Relaxed point defects in ZnBe3Te4 (P63mc)

Each is one defect in a periodic cell, named by the atoms that it adds and removes. Nearby atoms may have rearranged, and its site needn't be the most stable one. Unless it was free, the lattice is the bulk crystal's, which may come from another functional.

One interstitial H atom (Be18HTe24Zn6, charge +1), loosely relaxed in r2SCAN+rVV10:
49
Lattice="8.1033 0 -6.6869 -4.0516 7.0176 -6.6869 4.0516 7.0176 6.6869" pbc="T T T"
Be 2.051 5.832 -9.996
Be 6.033 5.854 -10.034
Be 4.062 9.211 -9.953
Te 5.957 5.948 -7.566
Te 2.132 5.889 -7.544
Te 4.094 9.253 -7.518
Be 4.066 4.69 -6.662
Be -1.976 8.166 -6.656
Be 2.085 8.162 -6.658
Be 6.115 1.154 -6.645
Zn 0.033 4.669 -6.643
Be 6.115 8.204 -6.637
Zn 4.096 11.696 -6.603
H 8.159 4.536 -5.463
Te 6.169 1.091 -4.2
Te 4.053 4.742 -4.215
Te -2.09 8.13 -4.211
Te 2.128 8.121 -4.216
Te 6.014 8.133 -4.194
Te 8.1 11.776 -4.209
Te 0.003 4.657 -4.027
Te 4.057 11.676 -4.014
Te 8.112 4.649 -3.772
Be 2.073 5.857 -3.351
Zn 4.059 2.303 -3.288
Be 5.976 5.886 -3.296
Zn 0.025 9.324 -3.29
Be 4.058 9.31 -3.314
Zn 8.127 9.345 -3.284
Be 2.015 12.863 -3.314
Te 0.042 2.151 -0.889
Te 2.22 5.938 -0.892
Te 4.096 9.258 -0.86
Te 1.983 12.917 -0.859
Te 6.037 5.9 -0.849
Te 10.252 5.894 -0.841
Te 4.098 2.339 -0.687
Zn 0.039 4.681 -0.685
Te 0.041 9.368 -0.687
Te 8.141 9.357 -0.684
Be 4.109 4.685 0.037
Be 2.085 8.202 0.023
Be 6.097 8.182 0.03
Be 0.051 11.728 0.032
Te 4.07 4.749 2.486
Te 2.112 8.113 2.467
Te 6.012 8.114 2.475
Be 4.064 9.278 3.332
Be 2.139 5.881 3.407

One interstitial H atom (Be18HTe24Zn6, charge -1), loosely relaxed in r2SCAN+rVV10:
49
Lattice="8.1033 0 -6.6869 -4.0516 7.0176 -6.6869 4.0516 7.0176 6.6869" pbc="T T T"
H 3.952 6.978 -12.568
Be 2.031 5.854 -9.959
Be 5.996 5.867 -10.013
Be 4.038 9.288 -10.014
Te 5.956 5.887 -7.565
Te 4.094 9.223 -7.563
Te 2.064 5.902 -7.531
Be 4 4.684 -6.712
Zn 8.073 4.68 -6.672
Be 2.089 8.171 -6.679
Be 6.136 8.157 -6.697
Zn 3.998 11.651 -6.636
Be 6.874 0.655 -6.415
Be 8.053 12.68 -6.398
Te 6.119 1.102 -4.163
Te 4.009 4.779 -4.239
Te -2.096 8.149 -4.248
Te 2.086 8.12 -4.23
Te 5.967 8.12 -4.235
Te 8.058 11.762 -4.163
Te 8.064 4.644 -4.066
Te -0.054 4.666 -4.043
Te 4.027 11.687 -4.041
Zn 4.003 2.349 -3.336
Be 2.011 5.842 -3.337
Be 6.018 5.85 -3.346
Be 4.022 9.305 -3.341
Zn 8.067 9.305 -3.263
Zn -0.014 9.32 -3.233
Te 10.097 5.827 -0.987
Te 0.103 2.261 -0.93
Te 2.11 5.863 -0.885
Te 5.994 5.934 -0.892
Te 4.011 9.243 -0.893
Te 2.009 13.001 -0.92
Te 4.153 2.396 -0.729
Te 0.021 9.35 -0.676
Te 8.099 9.387 -0.696
Be 2.14 1.238 -0.044
Be 4.08 4.736 -0.003
Be 1.999 8.142 -0.029
Be 6.074 8.246 -0.045
Zn 4.018 11.663 0.045
Te 2.077 8.114 2.436
Te 5.968 8.134 2.422
Te 4.035 4.745 2.45
Be 2.024 5.841 3.28
Be 6.018 5.862 3.324
Be 4.022 9.299 3.315

One interstitial H atom (Be18HTe24Zn6, atomic moments summing to 0.6 μB), loosely relaxed in r2SCAN+rVV10:
49
Lattice="8.1033 0 -6.6869 -4.0516 7.0176 -6.6869 4.0516 7.0176 6.6869" pbc="T T T"
Be 6.042 5.865 -10.065
Be 2.053 5.845 -10.01
Be 4.068 9.263 -9.928
Te 2.134 5.883 -7.555
Te 5.984 5.931 -7.628
Te 4.099 9.209 -7.482
Zn 0.03 4.662 -6.656
Be 4.1 4.702 -6.697
Be -2.007 8.184 -6.688
Be 2.077 8.154 -6.655
Zn 4.08 11.681 -6.651
Be 6.157 1.175 -6.646
Be 6.117 8.152 -6.634
H 8.127 4.614 -5.52
Te 6.187 1.113 -4.195
Te 4.086 4.757 -4.243
Te -2.107 8.145 -4.234
Te 2.122 8.117 -4.217
Te 6.022 8.106 -4.186
Te 8.104 11.768 -4.214
Te 0.009 4.657 -4.06
Te 4.061 11.674 -4.032
Te 8.111 4.66 -3.585
Be 2.088 5.84 -3.377
Zn 4.072 2.331 -3.3
Zn 0.012 9.32 -3.299
Be 4.069 9.304 -3.328
Zn 8.137 9.325 -3.299
Be 2.009 12.854 -3.329
Be 6.018 5.861 -3.246
Te 0.039 2.175 -0.953
Te 2.202 5.923 -0.945
Te 4.093 9.252 -0.873
Te 1.986 12.918 -0.873
Te 5.995 5.916 -0.797
Te 10.268 5.909 -0.793
Te 4.093 2.347 -0.696
Te 0.033 9.357 -0.694
Te 8.153 9.351 -0.696
Zn 0.046 4.678 -0.409
Be 4.066 4.705 0.045
Be 2.082 8.167 -0.008
Be 6.097 8.193 0.038
Be 0.058 11.723 0.031
Te 2.112 8.085 2.443
Te 4.04 4.754 2.496
Te 6.023 8.122 2.476
Be 4.052 9.276 3.303
Be 2.092 5.863 3.447
